Computed properties of CuMnGaSeS2 (P1)

This crystal was built from CuMnGaS3 (Cm; itself a constructed crystal) by replacing 33.3% of the S by Se in an ordered pattern.

How was it computed?
VASP relaxed the cell in PBEsol, with PBE PAW potentials (S, Mn_pv, Cu, Ga_d, Se), a 500 eV cutoff, Gaussian smearing of 0.1 eV. That geometry also served for G0W0@r2SCAN (VASP).

Computing times, on virtual CPUs of a shared Intel Xeon server
Method | k-points | One run
PBEsol (VASP) | 6×6×6 | not given
r2SCAN (VASP) | 6×6×6 | not given
HSE06 (VASP) | 3×3×3 | not given
G0W0@r2SCAN (VASP) | 3×3×2 | not given
evGW0@r2SCAN (VASP) | 2×2×2 | not given
PBEsol+DMFT (w2dynamics) | 6×6×6 | 13 min on 16 CPUs
One run is the wall time to compute the 12-atom cell from scratch, at fixed geometry with those k-points, plus any analysis of its bands, orbitals and charges, which differs between methods. Semilocal runs correct the energies, forces and stresses of HSE06 (VASP) for a coarse k-mesh, and a single run's time leaves them out. DMFT's k-points and times are for primitive cells, which can have fewer atoms, and one run covers its bands and all the iterations of its loop.

The G0W0@r2SCAN gap is rough, as its basis and k-mesh aren't fully converged. The formation energy's elemental references include antiferromagnetic fcc Mn and the S8 molecule. Bulk CuMnGaSeS2 was computed with parallel spins. At its relaxed geometry under PBEsol, one antiparallel start ends about 115 meV per magnetic atom lower, so the moment, gap and stability given are not the ground state's.

Where are the atoms?
The crystal is triclinic (P1). Its primitive cell in POSCAR format:
CuMnGaSeS2
1.0
6.3689 1.9214 0.0145
4.0455 -1.9156 4.9322
2.3192 -3.8345 -4.9178
S Se Mn Cu Ga
4 2 2 2 2
Direct
0.7069 0.9734 0.8665
0.365 0.6348 0.8681
0.8592 0.1278 0.364
0.5473 0.7844 0.378
0.2164 0.468 0.3749
0.0366 0.287 0.8777
0.1599 0.1509 0.4809
0.6442 0.6907 0.9992
0.9961 0.9843 0.0044
0.5212 0.5031 0.5104
0.3338 0.3487 0.9836
0.8187 0.8529 0.492

What does the calculation predict?
Band gap (eV): PBEsol gives 0.13, G0W0@r2SCAN gives 1.24
Formation energy (eV/atom): PBEsol gives −0.492
Spin moment per atom (μB): PBEsol gives 0.83
Volume per atom (Å³): PBEsol gives 20.04

The PBEsol gap is so narrow that the bands may be crossed or inverted. The self-consistent evGW0@r2SCAN in the program VASP gives a band gap of 1.34 eV. The hybrid HSE06 in the program VASP disagrees on the band gap, giving 1.61 eV. Dynamical mean-field theory (PBEsol+DMFT in w2dynamics; U = 6 eV and J = 0.76 eV on Mn d; a static U of 3 eV on S p and 3 eV on Se p) describes the paramagnet at 600 K. Such results depend on U and J, and a gap is typically 0.6 eV off. The paramagnet is an insulator, whose gap is set by a wide band with few states. It has a gap of about 1.2 eV and unscreened d moments of up to 4.7 μB.

What is known of its stability?
At 0 K, the machine-learned potential PET-OMat-S finds no imaginary vibration at the zone centre.